Computed properties of NaLuCdF6 (P3)

This crystal was modelled from NaLaCdF6 (P3; itself a constructed crystal) by replacing La by Lu.

We optimised the atoms and lattice with plane-wave r2SCAN in our DFT code, keeping the symmetry. We then ran the hybrid HSE06 (our DFT code) and the hybrid DD-RSH-CAM+SOC (our DFT code) on the result. For comparison we relaxed it with PBEsol (our DFT code).

Computing times, on virtual CPUs of a shared AMD EPYC server
Method | k-points | One run
r2SCAN (our DFT code) | 5×5×7 | 36 s on 1 CPU
PBEsol (our DFT code) | 5×5×7 | 25 s on 1 CPU
r2SCAN+D3(BJ)-ATM (our DFT code) | 5×5×7 | 28 s on 1 CPU
HSE06 (our DFT code) | 3×3×4 | 42 s on 1 CPU
DD-RSH-CAM+SOC (our DFT code) | 3×3×4 | 3.8 min on 2 CPUs
HSE06+BSE (VASP) | 4×4×5 | not given
One run is the wall time to compute the 9-atom cell from scratch, at fixed geometry with those k-points, plus any analysis of its bands, orbitals and charges, which differs between methods. One run of DD-RSH-CAM+SOC (our DFT code) leaves out the run for its permittivity. The time of a method with +BSE in its name includes its semilocal bands and screening, but not the run whose gap it borrows.

DD-RSH-CAM is a range-separated dielectric-dependent hybrid on PBE, with full exact exchange at short range and a share 1/ε∞ at long range. Its range is here the published mean, and isn't fitted. By the cell's electronic permittivity in r2SCAN, 1/ε∞ is 40.3%.

The crystal is trigonal (P3). Its primitive cell in extended XYZ format, in Å:
9
Lattice="5.9179 0 0 -2.959 5.1251 0 0 0 3.4705" pbc="T T T"
F -0.636 2.068 2.754
F 1.486 3.54 2.754
F -0.85 4.642 2.754
F 1.323 1.594 1.007
F 3.876 0.349 1.007
F 3.678 3.182 1.007
Na 0 0 3.397
Cd 2.959 1.708 2.729
Lu 0 3.417 1.027

Na has 6 F at 2.26 to 2.34 Å.

Property | Method and value
Band gap (eV) | r2SCAN gives 5.73, HSE06 gives 7.40, PBEsol gives 4.93, DD-RSH-CAM+SOC gives 11.17
Formation energy (eV/atom) | r2SCAN gives −3.470, PBEsol gives −3.149
Volume per atom (Å³) | r2SCAN gives 11.70, PBEsol gives 11.71
Mean static permittivity | r2SCAN gives 9.1, PBEsol gives 9.9
Bulk modulus (GPa) | PBEsol gives 94
Harmonic-mean electron mass (m_e) | r2SCAN gives 0.556, PBEsol gives 0.531
Mean electronic permittivity | r2SCAN gives 2.48, PBEsol gives 2.66
Shear modulus (GPa) | PBEsol gives 41

In r2SCAN the gap is indirect; the valence edge is mainly Lu f and F p. HLE16 in the program VASP disagrees on the harmonic-mean electron mass, giving 0.819 m_e.

At 0 K, r2SCAN finds no imaginary vibration at the zone centre.